Relaxed structures: P213 PdGa(110) on Pm-3m PbTiO3(110)

2 cells of PdGa(110) on 3 of PbTiO3(110), with [1-10] along [1-11]; the film is strained by −1.6% and −1.6% in the plane and +1.8% along its normal. The learned potential PET-MAD placed the film on the substrate, for up to three pairs of terminations. DFT then relaxed up to 6 Å on each side of the interface, with the rest of the substrate held and the rest of the film rigid, and the same atoms of each slab alone.

The interface (32 Ga, 63 O, 21 Pb, 32 Pd and 21 Ti atoms), relaxed in r2SCAN+rVV10:
169
Lattice="3.9296 5.5573 0 -7.8592 5.5573 0 0 0 48" pbc="T T F"
O -1.952 3.833 6.904
O 1.977 3.833 6.904
O -1.952 9.391 6.904
Pb -3.912 4.952 7.362
Pb 0.018 4.952 7.362
Pb -3.912 10.509 7.362
O -3.921 2.857 8.359
O 0.009 2.857 8.359
O -3.921 8.415 8.359
Ti -1.95 2.837 8.538
Ti 1.98 2.837 8.538
Ti -1.95 8.394 8.538
O -5.886 6.783 9.514
O -1.956 6.783 9.514
O 1.974 6.783 9.514
O -1.967 4.083 9.81
O 1.962 4.083 9.81
O -1.967 9.64 9.81
Ti -5.807 5.706 11.014
Ti -1.877 5.706 11.014
Ti 2.053 5.706 11.014
Pb -3.885 3.034 11.23
Pb 0.045 3.034 11.23
O -3.938 5.512 11.153
O -0.008 5.512 11.153
Pb -3.885 8.591 11.23
O -3.938 11.069 11.153
O -1.965 1.389 12.472
O -5.894 4.168 12.472
O -1.965 4.168 12.472
O 1.965 4.168 12.472
O -5.894 6.947 12.472
O -1.965 6.947 12.472
Pb 0 0 13.862
O -3.93 2.779 13.862
Ti -1.965 2.779 13.862
O 0 2.779 13.862
Ti 1.965 2.779 13.862
Pb -3.93 5.557 13.862
Pb 0 5.557 13.862
O -3.93 8.336 13.862
Ti -1.965 8.336 13.862
O -1.965 1.389 15.251
O -5.894 4.168 15.251
O -1.965 4.168 15.251
O 1.965 4.168 15.251
O -5.894 6.947 15.251
O -1.965 6.947 15.251
O 0 0 16.64
Pb -3.93 2.779 16.64
Pb 0 2.779 16.64
Ti -5.894 5.557 16.64
O -3.93 5.557 16.64
Ti -1.965 5.557 16.64
O 0 5.557 16.64
Ti 1.965 5.557 16.64
Pb -3.93 8.336 16.64
O -1.965 1.389 18.03
O -5.894 4.168 18.03
O -1.965 4.168 18.03
O 1.965 4.168 18.03
O -5.894 6.947 18.03
O -1.965 6.947 18.03
Pb 0 0 19.419
O -3.93 2.779 19.419
Ti -1.965 2.779 19.419
O 0 2.779 19.419
Ti 1.965 2.779 19.419
Pb -3.93 5.557 19.419
Pb 0 5.557 19.419
O -3.93 8.336 19.419
Ti -1.965 8.336 19.419
O -1.945 4.119 20.836
O 1.961 4.079 20.839
O -5.879 6.87 20.764
O -1.95 6.887 20.759
O 1.978 6.92 20.821
O -1.913 9.645 20.846
Pb -4.044 2.977 22.047
Pb 0.077 2.975 22.147
O 0.026 5.527 22.08
Ti -1.937 5.594 22.139
Pb -4.09 8.451 22.113
O -3.841 5.47 22.218
O -3.959 11.044 22.163
Ti -6.043 5.637 22.277
Ti 1.919 5.715 22.328
O 1.789 4.14 23.527
O -5.748 6.97 23.497
O -1.91 6.975 23.514
O -5.793 4.227 23.648
O -1.908 1.388 23.736
O -1.836 4.21 23.68
Ti -2.17 2.871 24.823
Pb -4.098 5.691 24.757
Ti -1.991 8.229 24.788
O -3.902 8.305 24.913
Ti 2.134 3.115 25.011
O -3.938 2.926 25.083
O 0.804 2.076 25.743
Pb -0.098 5.651 26.149
O 2.145 4.38 26.334
O -1.999 7.181 26.32
O -1.398 3.386 26.465
Pb -6.921 4.965 26.895
Ga -0.113 2.333 27.383
Ga -4.229 5.417 27.863
Ga -1.882 7.273 28.203
Ga 2.089 4.364 28.255
Pd -1.932 4.673 28.44
Pd -5.721 7.359 28.485
Pd 0.427 6.198 28.976
Pd -0.467 0.667 29.187
Pd -3.452 8.968 29.173
Pd -4.44 3.437 29.379
Ga -2.164 2.549 29.93
Pd 0.233 3.429 29.884
Ga -6.072 5.348 30.115
Pd -3.644 6.232 30.17
Ga -1.231 5.351 30.758
Ga -5.207 8.184 30.8
Ga 1.677 5.437 31.109
Ga -2.245 8.187 31.227
Ga 0.083 1.608 31.736
Ga -3.815 4.33 31.844
Pd 0.092 7.37 31.814
Pd -3.873 10.217 31.837
Pd -1.454 3.432 32.521
Pd -5.404 6.228 32.558
Pd 1.46 3.484 32.826
Pd -2.447 6.222 32.871
Ga -0.175 5.417 33.59
Pd 2.21 6.23 33.56
Ga -4.104 8.196 33.59
Pd -1.719 9.008 33.56
Ga -3.239 2.627 34.227
Ga -7.169 5.405 34.227
Ga -0.272 2.634 34.663
Ga -4.202 5.413 34.663
Ga 2.044 4.368 35.315
Pd -1.859 4.615 35.339
Ga -1.886 7.147 35.315
Pd -5.788 7.394 35.339
Pd 0.483 6.246 36.015
Pd -3.447 9.025 36.015
Pd -0.484 0.711 36.343
Pd -4.414 3.489 36.343
Pd 0.269 3.46 37.049
Pd -3.661 6.239 37.049
Ga -2.119 2.636 37.097
Ga -6.049 5.415 37.097
Ga -1.28 5.369 37.744
Ga -5.209 8.147 37.744
Ga 1.688 5.425 38.136
Ga -2.241 8.204 38.136
Pd 0.078 7.391 38.714
Pd -3.851 10.17 38.714
Ga 0.086 1.633 38.931
Ga -3.843 4.412 38.931
Pd -1.514 3.46 39.569
Pd -5.444 6.239 39.569
Pd 1.521 3.502 39.799
Pd -2.408 6.28 39.799
Ga -0.159 5.32 40.529
Pd 2.172 6.274 40.482
Ga -4.089 8.099 40.529
Pd -1.757 9.053 40.482
Ga -3.378 2.603 41.139
Ga -7.308 5.382 41.139

The strained slab of P213 PdGa(110) alone (32 Ga and 32 Pd atoms), relaxed in r2SCAN+rVV10:
64
Lattice="3.9296 5.5573 0 -7.8592 5.5573 0 0 0 26.88" pbc="T T F"
Ga -0.236 2.79 6.743
Ga -4.164 5.571 6.743
Ga 2.163 4.388 7.323
Ga -1.766 7.167 7.321
Pd -1.875 4.633 7.393
Pd -5.805 7.411 7.393
Pd 0.488 6.157 8.08
Pd -3.442 8.935 8.08
Pd -0.464 0.716 8.289
Pd -4.393 3.495 8.288
Ga -2.159 2.585 8.954
Ga -6.088 5.363 8.953
Pd 0.263 3.457 9.167
Pd -3.667 6.235 9.168
Ga -1.27 5.386 9.757
Ga -5.2 8.165 9.757
Ga 1.724 5.424 10.147
Ga -2.206 8.202 10.146
Ga 0.096 1.558 10.811
Ga -3.834 4.337 10.812
Pd 0.105 7.381 10.82
Pd -3.825 10.16 10.819
Pd -1.467 3.436 11.544
Pd -5.397 6.215 11.544
Pd 1.493 3.46 11.864
Pd -2.436 6.239 11.864
Ga -0.159 5.397 12.581
Pd 2.226 6.21 12.551
Ga -4.088 8.176 12.581
Pd -1.703 8.988 12.551
Ga -3.223 2.607 13.219
Ga -7.153 5.385 13.219
Ga -0.256 2.614 13.654
Ga -4.186 5.393 13.654
Ga 2.06 4.348 14.307
Pd -1.843 4.595 14.33
Ga -1.87 7.127 14.307
Pd -5.772 7.374 14.33
Pd 0.498 6.226 15.006
Pd -3.431 9.005 15.006
Pd -0.468 0.691 15.335
Pd -4.398 3.469 15.335
Pd 0.285 3.44 16.041
Pd -3.645 6.219 16.041
Ga -2.103 2.616 16.089
Ga -6.033 5.395 16.089
Ga -1.264 5.349 16.736
Ga -5.194 8.127 16.736
Ga 1.704 5.405 17.128
Ga -2.226 8.184 17.128
Pd 0.094 7.371 17.705
Pd -3.836 10.15 17.705
Ga 0.102 1.613 17.923
Ga -3.828 4.391 17.923
Pd -1.498 3.44 18.56
Pd -5.428 6.219 18.56
Pd 1.537 3.481 18.791
Pd -2.392 6.26 18.791
Ga -0.143 5.3 19.521
Pd 2.188 6.254 19.474
Ga -4.073 8.079 19.521
Pd -1.741 9.033 19.474
Ga -3.362 2.583 20.131
Ga -7.292 5.362 20.131

The interface (32 Ga, 63 O, 21 Pb, 32 Pd and 21 Ti atoms), relaxed in r2SCAN+rVV10:
169
Lattice="3.9296 5.5573 0 -7.8592 5.5573 0 0 0 48" pbc="T T F"
O -1.952 3.833 7.038
O 1.977 3.833 7.038
O -1.952 9.391 7.038
Pb -3.912 4.952 7.497
Pb 0.018 4.952 7.497
Pb -3.912 10.509 7.497
O -3.921 2.857 8.493
O 0.009 2.857 8.493
O -3.921 8.415 8.493
Ti -1.95 2.837 8.672
Ti 1.98 2.837 8.672
Ti -1.95 8.394 8.672
O -5.886 6.783 9.649
O -1.956 6.783 9.649
O 1.974 6.783 9.649
O -1.967 4.083 9.945
O 1.962 4.083 9.945
O -1.967 9.64 9.945
Ti -5.807 5.706 11.148
Ti -1.877 5.706 11.148
Ti 2.053 5.706 11.148
O -3.938 5.512 11.287
O -0.008 5.512 11.287
O -3.938 11.069 11.287
Pb -3.885 3.034 11.365
Pb 0.045 3.034 11.365
Pb -3.885 8.591 11.365
O -1.965 1.389 12.607
O -5.894 4.168 12.607
O -1.965 4.168 12.607
O 1.965 4.168 12.607
O -5.894 6.947 12.607
O -1.965 6.947 12.607
Pb 0 0 13.996
O -3.93 2.779 13.996
Ti -1.965 2.779 13.996
O 0 2.779 13.996
Ti 1.965 2.779 13.996
Pb -3.93 5.557 13.996
Pb 0 5.557 13.996
O -3.93 8.336 13.996
Ti -1.965 8.336 13.996
O -1.965 1.389 15.386
O -5.894 4.168 15.386
O -1.965 4.168 15.386
O 1.965 4.168 15.386
O -5.894 6.947 15.386
O -1.965 6.947 15.386
O 0 0 16.775
Pb -3.93 2.779 16.775
Pb 0 2.779 16.775
Ti -5.894 5.557 16.775
O -3.93 5.557 16.775
Ti -1.965 5.557 16.775
O 0 5.557 16.775
Ti 1.965 5.557 16.775
Pb -3.93 8.336 16.775
O -1.965 1.389 18.164
O -5.894 4.168 18.164
O -1.965 4.168 18.164
O 1.965 4.168 18.164
O -5.894 6.947 18.164
O -1.965 6.947 18.164
Pb 0 0 19.554
O -3.93 2.779 19.554
Ti -1.965 2.779 19.554
O 0 2.779 19.554
Ti 1.965 2.779 19.554
Pb -3.93 5.557 19.554
Pb 0 5.557 19.554
O -3.93 8.336 19.554
Ti -1.965 8.336 19.554
O 1.945 4.103 20.93
O -2.031 4.177 20.898
O -1.943 9.695 20.92
O -5.891 6.912 20.971
O -2 6.939 20.999
O 1.957 6.94 20.976
Pb -3.864 2.961 22.195
O -0.016 5.474 22.237
Pb 0.092 2.926 22.263
Pb -3.944 8.529 22.271
O -3.951 10.988 22.257
O -3.958 5.455 22.442
Ti -5.9 5.639 22.358
Ti -1.874 5.641 22.356
Ti 1.988 5.66 22.42
O -1.913 3.963 23.512
O 1.914 4.022 23.647
O -2.007 9.569 23.624
O 1.962 6.759 23.846
O -5.982 6.753 23.857
O -1.996 6.668 23.957
Ti -1.888 2.869 24.902
Ti -1.812 8.356 24.915
O 0.037 8.204 25.042
O -0.047 2.547 25.143
Ti 1.989 2.887 25.053
Pb -3.964 5.716 25.074
O -4.024 8.101 25.088
Pb -7.706 5.665 25.613
O -1.965 4.282 26.205
Pb 0.074 5.647 26.234
O -2.015 9.332 26.45
O 1.81 3.994 26.561
Ga -5.927 6.614 27.787
Ga -2.168 3.698 27.939
Ga -1.283 1.206 28.209
Ga -1.479 9.254 28.198
Ga 1.817 3.857 28.5
Pd 0.203 7.452 28.771
Ga -2.189 6.633 28.853
Pd -3.708 10.413 28.938
Pd -0.449 4.743 29.427
Pd -4.401 7.613 29.483
Pd -3.586 4.75 29.702
Pd 0.503 2.081 29.777
Ga -1.902 2.921 30.607
Ga -5.845 5.751 30.598
Pd 1.99 5.957 30.57
Pd -1.96 8.738 30.604
Ga -0.343 6.713 31.218
Ga -4.296 9.498 31.248
Ga 0.619 3.968 31.641
Ga -3.335 6.723 31.64
Ga -0.227 1.178 32.298
Ga -4.16 3.958 32.307
Pd -1.793 4.8 32.283
Pd -5.715 7.587 32.343
Pd -2.509 2.028 33.066
Pd -6.442 4.811 33.054
Pd 2.378 4.804 33.309
Pd -1.551 7.583 33.309
Pd 0.035 3.194 34.054
Ga 0.006 5.714 34.084
Pd -3.895 5.973 34.054
Ga -3.924 8.492 34.084
Ga -2.314 3.976 34.721
Ga -6.244 6.754 34.721
Ga -1.332 1.176 35.157
Ga -5.262 3.955 35.157
Ga 1.735 3.972 35.809
Ga -2.195 6.75 35.809
Pd 0.201 7.568 35.833
Pd -3.729 10.347 35.833
Pd -0.564 4.817 36.523
Pd -4.494 7.596 36.523
Pd 0.415 2.006 36.84
Pd -3.515 4.785 36.84
Pd 2.008 5.953 37.533
Pd -1.921 8.732 37.533
Ga -1.944 2.924 37.616
Ga -5.874 5.702 37.616
Ga -0.328 6.771 38.231
Ga -4.258 9.55 38.231
Ga 0.651 3.935 38.575
Ga -3.279 6.713 38.575
Pd -1.766 4.819 39.268
Pd -5.696 7.597 39.268
Ga -0.22 1.155 39.488
Ga -4.149 3.934 39.488
Pd -2.523 2.05 40.001
Pd -6.452 4.829 40.001
Pd 2.328 4.794 40.276
Pd -1.602 7.572 40.276
Pd 0.003 3.247 40.84
Pd -3.926 6.026 40.84
Ga 0.004 5.743 40.954
Ga -3.925 8.521 40.954

The strained slab of P213 PdGa(110) alone (32 Ga and 32 Pd atoms), relaxed in r2SCAN+rVV10:
64
Lattice="3.9296 5.5573 0 -7.8592 5.5573 0 0 0 26.88" pbc="T T F"
Ga -1.93 3.507 6.986
Ga -5.862 6.288 6.986
Ga -5.324 3.765 7.164
Ga 2.534 6.541 7.163
Ga 1.752 3.888 7.784
Ga -2.177 6.667 7.785
Pd 0.194 7.521 7.844
Pd -3.736 10.299 7.844
Pd -0.492 4.781 8.497
Pd -4.421 7.559 8.497
Pd 0.419 2.002 8.793
Pd -3.51 4.781 8.793
Pd 1.966 5.965 9.612
Pd -1.964 8.743 9.612
Ga -1.94 2.925 9.679
Ga -5.869 5.703 9.679
Ga -0.36 6.739 10.243
Ga -4.289 9.518 10.243
Ga 0.606 3.956 10.658
Ga -3.324 6.735 10.658
Ga -0.24 1.188 11.327
Ga -4.169 3.966 11.326
Pd -1.791 4.815 11.345
Pd -5.721 7.594 11.345
Pd -2.523 2.043 12.104
Pd -6.453 4.822 12.104
Pd 2.377 4.813 12.335
Pd -1.553 7.591 12.335
Pd 0.033 3.203 13.08
Ga 0.004 5.722 13.11
Pd -3.896 5.981 13.08
Ga -3.925 8.501 13.11
Ga -2.316 3.984 13.748
Ga -6.245 6.763 13.748
Ga -1.334 1.185 14.183
Ga -5.264 3.963 14.183
Ga 1.733 3.98 14.835
Ga -2.197 6.759 14.835
Pd 0.199 7.577 14.859
Pd -3.731 10.356 14.859
Pd -0.566 4.826 15.549
Pd -4.496 7.604 15.549
Pd 0.413 2.015 15.866
Pd -3.516 4.793 15.866
Ga -1.946 2.933 16.643
Ga -5.875 5.711 16.643
Pd 2.007 5.962 16.56
Pd -1.923 8.741 16.56
Ga -0.33 6.779 17.258
Ga -4.259 9.558 17.258
Ga 0.649 3.943 17.602
Ga -3.28 6.722 17.602
Pd -1.768 4.827 18.294
Pd -5.697 7.606 18.294
Ga -0.221 1.164 18.514
Ga -4.151 3.943 18.514
Pd -2.524 2.059 19.028
Pd -6.454 4.838 19.028
Pd 2.326 4.802 19.303
Pd -1.603 7.581 19.303
Pd 0.002 3.256 19.866
Pd -3.928 6.035 19.866
Ga 0.003 5.751 19.98
Ga -3.927 8.53 19.98

The interface (32 Ga, 63 O, 21 Pb, 32 Pd and 21 Ti atoms), relaxed in r2SCAN+rVV10:
169
Lattice="3.9296 5.5573 0 -7.8592 5.5573 0 0 0 48" pbc="T T F"
O -1.952 3.833 6.935
O 1.977 3.833 6.935
O -1.952 9.391 6.935
Pb -3.912 4.952 7.393
Pb 0.018 4.952 7.393
Pb -3.912 10.509 7.393
O -3.921 2.857 8.389
O 0.009 2.857 8.389
O -3.921 8.415 8.389
Ti -1.95 2.837 8.568
Ti 1.98 2.837 8.568
Ti -1.95 8.394 8.568
O -5.886 6.783 9.545
O -1.956 6.783 9.545
O 1.974 6.783 9.545
O -1.967 4.083 9.841
O 1.962 4.083 9.841
O -1.967 9.64 9.841
Ti -5.807 5.706 11.044
Ti -1.877 5.706 11.044
Ti 2.053 5.706 11.044
O -3.938 5.512 11.184
O -0.008 5.512 11.184
O -3.938 11.069 11.184
Pb -3.885 3.034 11.261
Pb 0.045 3.034 11.261
Pb -3.885 8.591 11.261
O -1.965 1.389 12.503
O -5.894 4.168 12.503
O -1.965 4.168 12.503
O 1.965 4.168 12.503
O -5.894 6.947 12.503
O -1.965 6.947 12.503
Pb 0 0 13.893
O -3.93 2.779 13.893
Ti -1.965 2.779 13.893
O 0 2.779 13.893
Ti 1.965 2.779 13.893
Pb -3.93 5.557 13.893
Pb 0 5.557 13.893
O -3.93 8.336 13.893
Ti -1.965 8.336 13.893
O -1.965 1.389 15.282
O -5.894 4.168 15.282
O -1.965 4.168 15.282
O 1.965 4.168 15.282
O -5.894 6.947 15.282
O -1.965 6.947 15.282
O 0 0 16.671
Pb -3.93 2.779 16.671
Pb 0 2.779 16.671
Ti -5.894 5.557 16.671
O -3.93 5.557 16.671
Ti -1.965 5.557 16.671
O 0 5.557 16.671
Ti 1.965 5.557 16.671
Pb -3.93 8.336 16.671
O -1.965 1.389 18.06
O -5.894 4.168 18.06
O -1.965 4.168 18.06
O 1.965 4.168 18.06
O -5.894 6.947 18.06
O -1.965 6.947 18.06
Pb 0 0 19.45
O -3.93 2.779 19.45
Ti -1.965 2.779 19.45
O 0 2.779 19.45
Ti 1.965 2.779 19.45
Pb -3.93 5.557 19.45
Pb 0 5.557 19.45
O -3.93 8.336 19.45
Ti -1.965 8.336 19.45
O -1.998 4.139 20.849
O 1.936 4.157 20.767
O -1.935 9.686 20.82
O -5.878 6.936 20.893
O -1.997 6.915 20.877
O 1.96 6.934 20.865
Pb 0.046 2.941 22.148
Pb -3.898 2.98 22.117
O -3.937 11.01 22.138
O -0.009 5.488 22.155
Pb -3.911 8.49 22.169
O -3.947 5.415 22.326
Ti -5.908 5.641 22.268
Ti -1.87 5.633 22.261
Ti 1.996 5.639 22.268
O 1.959 3.954 23.363
O -2.044 9.568 23.52
O -1.9 4.057 23.591
O -5.89 6.689 23.798
O 2.03 6.71 23.774
O -2.086 6.774 23.761
Ti -1.919 2.749 24.805
O 0 8.215 24.825
Ti -1.798 8.382 24.838
Ti 1.917 3.004 24.899
Pb -3.929 5.819 24.909
O 0.043 2.55 25.017
O -4.068 8.136 25.069
Pb -7.799 5.538 25.489
O 1.891 4.404 26.053
O -1.988 9.483 26.339
O -2.013 3.261 26.602
Pb -0.275 5.359 26.73
Ga -5.507 4.823 27.941
Ga -1.452 2.103 27.982
Pd -1.634 7.788 28.033
Pd 2.368 5.163 28.065
Pd -7.064 6.669 28.634
Pd -3.179 3.912 28.709
Pd -4.126 6.671 28.886
Pd -0.101 3.934 29.11
Ga -5.67 8.572 29.461
Ga -1.83 5.875 29.603
Pd 0.583 6.716 29.643
Pd -3.328 9.471 29.697
Ga -0.95 8.593 30.346
Ga 2.996 5.835 30.361
Ga -1.896 3.068 30.766
Ga -5.846 5.872 30.756
Pd 0.46 2.267 31.421
Pd -3.5 5.051 31.422
Ga -3.529 7.571 31.37
Ga 0.435 4.815 31.458
Pd -1.153 6.661 32.141
Pd -5.071 9.446 32.138
Pd 1.815 6.685 32.443
Pd -2.127 9.449 32.424
Ga 0.167 0.274 33.19
Ga -3.774 3.054 33.183
Pd -1.393 3.889 33.168
Pd -5.317 6.679 33.17
Ga 1.005 3.047 33.812
Ga -2.925 5.826 33.812
Ga 0.042 5.833 34.247
Ga -3.888 8.612 34.247
Ga -1.571 2.01 34.9
Ga -5.501 4.788 34.9
Pd 2.385 5.036 34.923
Pd -1.544 7.814 34.923
Pd -3.127 3.894 35.667
Pd -7.056 6.673 35.667
Pd -0.17 3.906 35.917
Pd -4.1 6.684 35.917
Ga 2.124 3.057 36.681
Ga -1.806 5.835 36.681
Pd 0.586 6.665 36.652
Pd -3.344 9.444 36.652
Ga 2.969 5.801 37.354
Ga -0.96 8.58 37.354
Ga -1.927 3.042 37.754
Ga -5.857 5.821 37.754
Pd 0.396 2.257 38.362
Ga 0.409 4.788 38.377
Pd -3.534 5.036 38.362
Ga -3.521 7.567 38.377
Pd -1.173 6.631 39.18
Pd -5.103 9.409 39.18
Pd 1.856 6.654 39.488
Pd -2.074 9.432 39.488
Pd -1.407 3.867 40.134
Pd -5.337 6.646 40.134
Ga -3.758 2.97 40.176
Ga -7.687 5.749 40.176
Ga 0.892 2.866 40.843
Ga -3.038 5.645 40.843
Ga 0.432 5.413 41.099
Ga -3.498 8.191 41.099

The strained slab of P213 PdGa(110) alone (32 Ga and 32 Pd atoms), relaxed in r2SCAN+rVV10:
64
Lattice="3.9296 5.5573 0 -7.8592 5.5573 0 0 0 26.88" pbc="T T F"
Ga -1.459 2.07 6.857
Ga -5.388 4.848 6.857
Pd 2.424 5.139 6.999
Pd -1.506 7.917 6.999
Pd -3.091 3.874 7.566
Pd -7.02 6.652 7.565
Pd -0.105 3.919 7.865
Pd -4.035 6.697 7.865
Ga -1.733 5.814 8.366
Ga -5.662 8.593 8.364
Pd 0.635 6.697 8.556
Pd -3.295 9.475 8.556
Ga 3.053 5.823 9.272
Ga -0.877 8.602 9.272
Ga -1.849 3.088 9.642
Ga -5.778 5.867 9.642
Pd 0.489 2.277 10.292
Ga 0.463 4.8 10.264
Pd -3.441 5.056 10.292
Ga -3.467 7.579 10.264
Pd -1.104 6.666 11.018
Pd -5.033 9.445 11.018
Pd 1.841 6.683 11.314
Pd -2.088 9.462 11.314
Pd -1.344 3.9 12.035
Pd -5.274 6.679 12.035
Ga -3.726 3.063 12.07
Ga -7.656 5.842 12.07
Ga 1.048 3.054 12.687
Ga -2.882 5.833 12.687
Ga 0.085 5.84 13.123
Ga -3.845 8.619 13.123
Ga -1.528 2.017 13.775
Ga -5.458 4.796 13.775
Pd 2.428 5.043 13.799
Pd -1.501 7.822 13.799
Pd -3.084 3.901 14.543
Pd -7.013 6.68 14.543
Pd -0.127 3.913 14.792
Pd -4.057 6.691 14.792
Pd 0.629 6.672 15.527
Pd -3.301 9.451 15.527
Ga 2.167 3.064 15.557
Ga -1.763 5.842 15.557
Ga 3.012 5.808 16.229
Ga -0.917 8.587 16.229
Ga -1.884 3.049 16.63
Ga -5.814 5.828 16.63
Pd 0.439 2.264 17.238
Pd -3.49 5.043 17.238
Ga 0.452 4.795 17.252
Ga -3.478 7.574 17.252
Pd -1.13 6.638 18.055
Pd -5.06 9.416 18.055
Pd 1.899 6.661 18.363
Pd -2.031 9.439 18.363
Pd -1.364 3.874 19.009
Pd -5.294 6.653 19.009
Ga -3.715 2.977 19.052
Ga -7.644 5.756 19.052
Ga 0.935 2.873 19.718
Ga -2.995 5.652 19.718
Ga 0.475 5.42 19.974
Ga -3.455 8.199 19.974
